Relaxed structures from a DFT study of these cases:
- the Σ3 (111)[1-10] symmetric tilt grain boundary in CsCl-type IrAl; pulled along its normal at 0 K with the lateral lattice held, 32-site bicrystal 4.2 Å across at its narrowest with boundaries 14 Å apart
- a perfect crystal of CsCl-type IrAl; pulled normal to (111) at 0 K with the lateral lattice held and no shear, in its smallest cell

They can include metastable forms, forms that only their symmetry keeps from distorting, and reference structures, such as a clean host or a free molecule. Many lattices were held, and may come from another functional. Learned potentials proposed many of the starting structures, and made any amorphous part.

A periodic cell (1 Al and 1 Ir atoms), relaxed in r2SCAN with the lattice held, which leaves a tensile stress of 0.1 GPa along z:
2
Lattice="0 -2.4448 1.7287 2.1172 1.2224 1.7287 -2.1172 1.2224 1.7287" pbc="T T T"
Ir 0 0 0
Al 0 0 2.593

A periodic cell (1 Al and 1 Ir atoms), relaxed in r2SCAN with the lattice held, which leaves a tensile stress of 11.5 GPa along z:
2
Lattice="0 -2.4448 1.7806 2.1172 1.2224 1.7806 -2.1172 1.2224 1.7806" pbc="T T T"
Ir 0 0 0
Al 0 0 2.671

A periodic cell (1 Al and 1 Ir atoms), relaxed in r2SCAN with the lattice held, which leaves a tensile stress of 19.7 GPa along z:
2
Lattice="0 -2.4448 1.8324 2.1172 1.2224 1.8324 -2.1172 1.2224 1.8324" pbc="T T T"
Ir 0 0 0
Al 0 0 2.749

A periodic cell (1 Al and 1 Ir atoms), relaxed in r2SCAN with the lattice held, which leaves a tensile stress of 25.5 GPa along z:
2
Lattice="0 -2.4448 1.8843 2.1172 1.2224 1.8843 -2.1172 1.2224 1.8843" pbc="T T T"
Ir 0 0 0
Al 0 0 2.826

A periodic cell (1 Al and 1 Ir atoms), relaxed in r2SCAN with the lattice held, which leaves a tensile stress of 29.7 GPa along z:
2
Lattice="0 -2.4448 1.9361 2.1172 1.2224 1.9361 -2.1172 1.2224 1.9361" pbc="T T T"
Ir 0 0 0
Al 0 0 2.904

A periodic cell (1 Al and 1 Ir atoms), relaxed in r2SCAN with the lattice held, which leaves a tensile stress of 32.8 GPa along z:
2
Lattice="0 -2.4448 1.988 2.1172 1.2224 1.988 -2.1172 1.2224 1.988" pbc="T T T"
Ir 0 0 0
Al 0 0 2.982

A periodic cell (1 Al and 1 Ir atoms), relaxed in r2SCAN with the lattice held, which leaves a tensile stress of 34.8 GPa along z:
2
Lattice="0 -2.4448 2.0399 2.1172 1.2224 2.0399 -2.1172 1.2224 2.0399" pbc="T T T"
Ir 0 0 0
Al 0 0 3.06

A periodic cell (1 Al and 1 Ir atoms), relaxed in r2SCAN with the lattice held, which leaves a tensile stress of 35.8 GPa along z:
2
Lattice="0 -2.4448 2.0917 2.1172 1.2224 2.0917 -2.1172 1.2224 2.0917" pbc="T T T"
Ir 0 0 0
Al 0 0 3.138

A periodic cell (1 Al and 1 Ir atoms), relaxed in r2SCAN with the lattice held, which leaves a tensile stress of 36.4 GPa along z:
2
Lattice="0 -2.4448 2.1436 2.1172 1.2224 2.1436 -2.1172 1.2224 2.1436" pbc="T T T"
Ir 0 0 0
Al 0 0 3.215

A periodic cell (1 Al and 1 Ir atoms), relaxed in r2SCAN with the lattice held, which leaves a tensile stress of 36.6 GPa along z:
2
Lattice="0 -2.4448 2.1955 2.1172 1.2224 2.1955 -2.1172 1.2224 2.1955" pbc="T T T"
Ir 0 0 0
Al 0 0 3.293

A periodic cell (1 Al and 1 Ir atoms), relaxed in r2SCAN with the lattice held, which leaves a tensile stress of 36.3 GPa along z:
2
Lattice="0 -2.4448 2.2992 2.1172 1.2224 2.2992 -2.1172 1.2224 2.2992" pbc="T T T"
Ir 0 0 0
Al 0 0 3.449

A periodic cell (1 Al and 1 Ir atoms), relaxed in r2SCAN with the lattice held, which leaves a tensile stress of 35.9 GPa along z:
2
Lattice="0 -2.4448 2.351 2.1172 1.2224 2.351 -2.1172 1.2224 2.351" pbc="T T T"
Ir 0 0 0
Al 0 0 3.527

A periodic cell (1 Al and 1 Ir atoms), relaxed in r2SCAN with the lattice held, which leaves a tensile stress of 36.6 GPa along z:
2
Lattice="0 -2.4448 2.2343 2.1172 1.2224 2.2343 -2.1172 1.2224 2.2343" pbc="T T T"
Ir 0 0 0
Al 0 0 3.352

A periodic cell (1 Al and 1 Ir atoms), relaxed in PBEsol with the lattice held, which leaves a tensile stress of 0.1 GPa along z:
2
Lattice="0 -2.4421 1.7268 2.1149 1.221 1.7268 -2.1149 1.221 1.7268" pbc="T T T"
Ir 0 0 0
Al 0 0 2.59

A periodic cell (1 Al and 1 Ir atoms), relaxed in PBEsol with the lattice held, which leaves a tensile stress of 11.1 GPa along z:
2
Lattice="0 -2.4421 1.7786 2.1149 1.221 1.7786 -2.1149 1.221 1.7786" pbc="T T T"
Ir 0 0 0
Al 0 0 2.668

A periodic cell (1 Al and 1 Ir atoms), relaxed in PBEsol with the lattice held, which leaves a tensile stress of 19.1 GPa along z:
2
Lattice="0 -2.4421 1.8304 2.1149 1.221 1.8304 -2.1149 1.221 1.8304" pbc="T T T"
Ir 0 0 0
Al 0 0 2.746

A periodic cell (1 Al and 1 Ir atoms), relaxed in PBEsol with the lattice held, which leaves a tensile stress of 24.7 GPa along z:
2
Lattice="0 -2.4421 1.8822 2.1149 1.221 1.8822 -2.1149 1.221 1.8822" pbc="T T T"
Ir 0 0 0
Al 0 0 2.823

A periodic cell (1 Al and 1 Ir atoms), relaxed in PBEsol with the lattice held, which leaves a tensile stress of 28.8 GPa along z:
2
Lattice="0 -2.4421 1.934 2.1149 1.221 1.934 -2.1149 1.221 1.934" pbc="T T T"
Ir 0 0 0
Al 0 0 2.901

A periodic cell (1 Al and 1 Ir atoms), relaxed in PBEsol with the lattice held, which leaves a tensile stress of 31.7 GPa along z:
2
Lattice="0 -2.4421 1.9858 2.1149 1.221 1.9858 -2.1149 1.221 1.9858" pbc="T T T"
Ir 0 0 0
Al 0 0 2.979

A periodic cell (1 Al and 1 Ir atoms), relaxed in PBEsol with the lattice held, which leaves a tensile stress of 33.5 GPa along z:
2
Lattice="0 -2.4421 2.0376 2.1149 1.221 2.0376 -2.1149 1.221 2.0376" pbc="T T T"
Ir 0 0 0
Al 0 0 3.056
